Relaxed point defects in Ba3Mo2O9 (R-3c)

Each is one defect in a periodic cell, named by the atoms that it adds and removes. Nearby atoms may have rearranged, and its site needn't be the most stable one. Unless it was free, the lattice is the bulk crystal's, which may come from another functional.

Ti in place of one Mo atom (Ba12Mo7O36Ti), loosely relaxed in r2SCAN:
56
Lattice="-5.0657 -8.774 0 -10.1313 0 0 0 -5.8493 -9.2916" pbc="T T T"
Mo -5.046 -8.894 -8.969
O -8.666 -11.721 -8.212
O -10.919 -10.5 -8.191
O -5.847 -10.33 -8.227
Ba -8.441 -8.889 -8.231
O -3.432 -8.871 -8.196
O -5.853 -7.497 -8.188
Ba -3.414 -5.871 -8.196
O -10.852 -13.057 -8.146
Ba -13.466 -11.84 -8.081
O -10.833 -7.487 -8.11
O -8.38 -5.868 -8.126
O -1.148 -4.715 -7.424
Ti -9.938 -6.168 -7.295
Mo -10.102 -11.737 -6.706
O -1.503 -5.517 -6.187
O -9.285 -10.303 -5.973
O -11.719 -11.69 -5.92
Ba -11.758 -8.783 -5.923
Ba -6.754 -5.868 -5.892
O -4.234 -4.34 -5.907
O -9.336 -7.152 -5.793
Ba -6.761 -11.55 -5.7
O -6.629 -8.699 -5.673
O -4.164 -7.321 -5.706
O -9.245 -4.563 -5.749
O -4.245 -10.143 -5.649
Mo -4.997 -8.69 -4.905
Mo -10.004 -5.655 -4.415
O -11.153 -6.991 -3.977
O -10.896 -4.315 -3.616
Ba -8.422 -8.702 -3.512
O -8.524 -5.886 -3.463
Ba -8.42 -2.775 -3.459
O -10.927 -10.203 -3.373
O -5.852 -9.984 -3.435
O -13.732 -8.725 -3.42
O -5.795 -7.418 -3.446
Ba -3.375 -5.855 -3.389
O -5.896 -4.242 -3.402
O -3.441 -2.872 -3.411
Mo -5.052 -2.853 -2.631
Mo -5.125 -8.757 -1.962
Ba -6.767 -5.767 -1.269
O -6.746 -8.744 -1.188
O -4.356 -7.336 -1.163
O -4.331 -4.225 -1.187
O -9.341 -1.389 -1.248
O -9.392 -7.307 -1.143
O -11.803 -5.907 -1.104
O -9.36 -4.475 -1.141
O -6.572 -2.947 -1.146
Ba -1.716 -2.916 -1.103
O -4.328 -1.679 -1.128
Ba -11.846 -8.857 -1.037
Mo -10.162 -5.885 -0.364

Ti in place of one Mo atom (Ba12Mo7O36Ti, charge -1, atomic moments summing to 0.8 μB), loosely relaxed in r2SCAN:
56
Lattice="-5.0657 -8.774 0 -10.1313 0 0 0 -5.8493 -9.2916" pbc="T T T"
Mo -5.062 -8.775 -8.96
O -5.909 -10.156 -8.195
O -3.444 -8.817 -8.187
O -5.844 -7.351 -8.198
O -5.908 -13.146 -8.085
O -10.868 -12.984 -8.128
Ba -13.518 -11.794 -8.146
O -8.653 -11.682 -8.126
O -10.883 -10.423 -8.136
Ba -8.518 -8.72 -8.144
O -10.974 -7.322 -8.094
Ba -3.311 -5.792 -8.136
O -8.472 -5.849 -8.029
Ti -10.216 -5.85 -7.327
Mo -10.134 -11.681 -6.66
Ba -6.725 -11.771 -5.897
O -11.756 -11.699 -5.893
O -9.339 -10.259 -5.897
Ba -11.812 -8.684 -5.897
Ba -6.769 -5.861 -5.88
O -4.247 -4.311 -5.893
O -9.331 -7.106 -5.784
O -1.488 -5.843 -5.78
O -9.315 -4.587 -5.781
O -4.264 -10.215 -5.738
O -6.689 -8.773 -5.744
O -4.237 -7.386 -5.749
Mo -5.062 -8.788 -4.981
Mo -10.137 -5.854 -4.35
O -10.929 -7.278 -3.581
O -8.51 -5.863 -3.557
O -10.908 -4.414 -3.591
O -5.799 -10.06 -3.508
O -13.704 -8.782 -3.519
Ba -8.384 -8.778 -3.49
O -5.794 -7.496 -3.524
Ba -3.378 -5.888 -3.526
Ba -8.447 -2.884 -3.484
O -10.936 -10.295 -3.377
O -5.862 -4.335 -3.382
O -3.434 -2.92 -3.379
Mo -5.057 -2.927 -2.615
Mo -5.053 -8.773 -2.045
O -6.683 -8.767 -1.294
O -4.236 -7.359 -1.302
O -9.302 -1.406 -1.286
Ba -11.808 -8.822 -1.096
O -9.317 -7.251 -1.065
O -11.757 -5.848 -1.086
Ba -6.714 -5.823 -1.1
O -9.32 -4.435 -1.072
O -4.331 -4.214 -1.136
O -6.548 -2.909 -1.144
Ba -1.73 -2.891 -1.093
O -4.303 -1.643 -1.135
Mo -10.137 -5.841 -0.313

Ti in place of one Mo atom (Ba24Mo15O72Ti, charge -2), loosely relaxed in r2SCAN:
112
Lattice="0 11.6987 4.6458 10.1313 -5.8493 4.6458 10.1313 5.8493 -4.6458" pbc="T T T"
O 9.289 4.393 -3.466
O 11.816 5.846 -3.463
O 9.296 7.309 -3.462
Ti 10.132 5.846 -2.705
Ba 8.509 3.048 -1.25
Ba 13.371 5.842 -1.251
Ba 8.519 8.656 -1.252
O 5.869 1.499 -1.107
O 16.022 1.521 -1.096
O 3.441 2.914 -1.096
O 13.584 2.923 -1.123
O 5.874 4.323 -1.124
O 16.033 4.33 -1.107
O 10.892 4.53 -1.144
O 8.61 5.852 -1.143
O 10.898 7.169 -1.136
O 10.942 10.301 -1.124
O 8.498 11.719 -1.106
O 10.937 13.112 -1.096
Mo 5.074 2.918 -0.344
Mo 15.201 2.933 -0.345
Mo 10.125 11.696 -0.345
Mo 10.135 5.852 0.215
Ba 6.742 0.037 1.129
Ba 17.01 0.049 1.147
O 4.348 1.635 1.139
O 14.448 1.657 1.128
Ba 1.67 2.793 1.146
O 6.563 2.923 1.125
O 16.676 2.946 1.139
Ba 11.845 2.973 1.088
O 4.345 4.209 1.128
O 14.453 4.22 1.125
O 9.322 4.444 1.062
Ba 6.787 5.806 1.087
O 11.756 5.845 1.066
Ba 16.863 5.819 1.129
O 9.319 7.253 1.067
Ba 11.771 8.772 1.088
O 9.385 10.405 1.125
Ba 6.795 11.693 1.128
O 11.608 11.683 1.128
O 9.376 12.967 1.139
Ba 11.721 14.706 1.147
O 9.332 -1.427 1.229
O 11.763 -0.015 1.217
O 9.319 1.386 1.208
O 4.241 7.37 1.217
O 14.405 7.375 1.209
O 6.676 8.784 1.208
O 16.836 8.792 1.229
O 4.233 10.182 1.23
O 14.397 10.191 1.218
Mo 10.136 -0.01 1.982
Mo 5.058 8.776 1.982
Mo 15.206 8.78 1.982
Mo 5.069 2.932 2.602
Mo 15.191 2.922 2.602
Mo 10.138 11.694 2.602
O 10.887 1.289 3.444
O 5.904 1.534 3.366
O 15.997 1.517 3.371
O 3.449 2.937 3.372
Ba 8.479 2.888 3.406
O 13.561 2.932 3.365
O 5.892 4.339 3.364
O 15.984 4.344 3.366
Ba 3.383 5.887 3.448
Ba 13.523 5.896 3.407
O 5.807 7.476 3.444
Ba 8.396 8.761 3.407
O 13.704 8.781 3.445
O 10.946 10.278 3.364
O 8.51 11.67 3.366
Ba 13.542 11.675 3.45
O 10.952 13.094 3.371
O 10.879 -1.282 3.469
O 8.654 0.008 3.454
Ba 13.474 -0.017 3.451
O 10.946 4.433 3.514
O 8.501 5.853 3.515
O 10.953 7.26 3.513
O 15.93 7.488 3.454
O 3.584 8.768 3.469
O 5.815 10.049 3.454
O 15.935 10.059 3.469
Ba 8.497 -2.923 3.554
Ba 18.546 8.819 3.555
Ba 3.354 11.65 3.555
Mo 10.133 5.849 4.262
Mo 10.149 0.014 4.934
Mo 5.071 8.753 4.934
Mo 15.178 8.781 4.935
O 9.305 -1.363 5.709
O 11.771 0.027 5.697
O 9.34 1.437 5.675
O 9.389 4.567 5.731
O 11.616 5.847 5.73
O 9.394 7.135 5.729
O 4.272 7.342 5.697
O 14.35 7.37 5.676
O 6.708 8.741 5.675
O 16.793 8.738 5.709
O 4.301 10.172 5.71
O 14.356 10.179 5.697
Ba 11.795 2.979 5.755
Ba 6.816 5.845 5.755
Ba 11.789 8.724 5.755
Mo 10.133 5.849 7.206
O 10.949 4.439 7.952
O 8.503 5.85 7.952
O 10.947 7.261 7.951
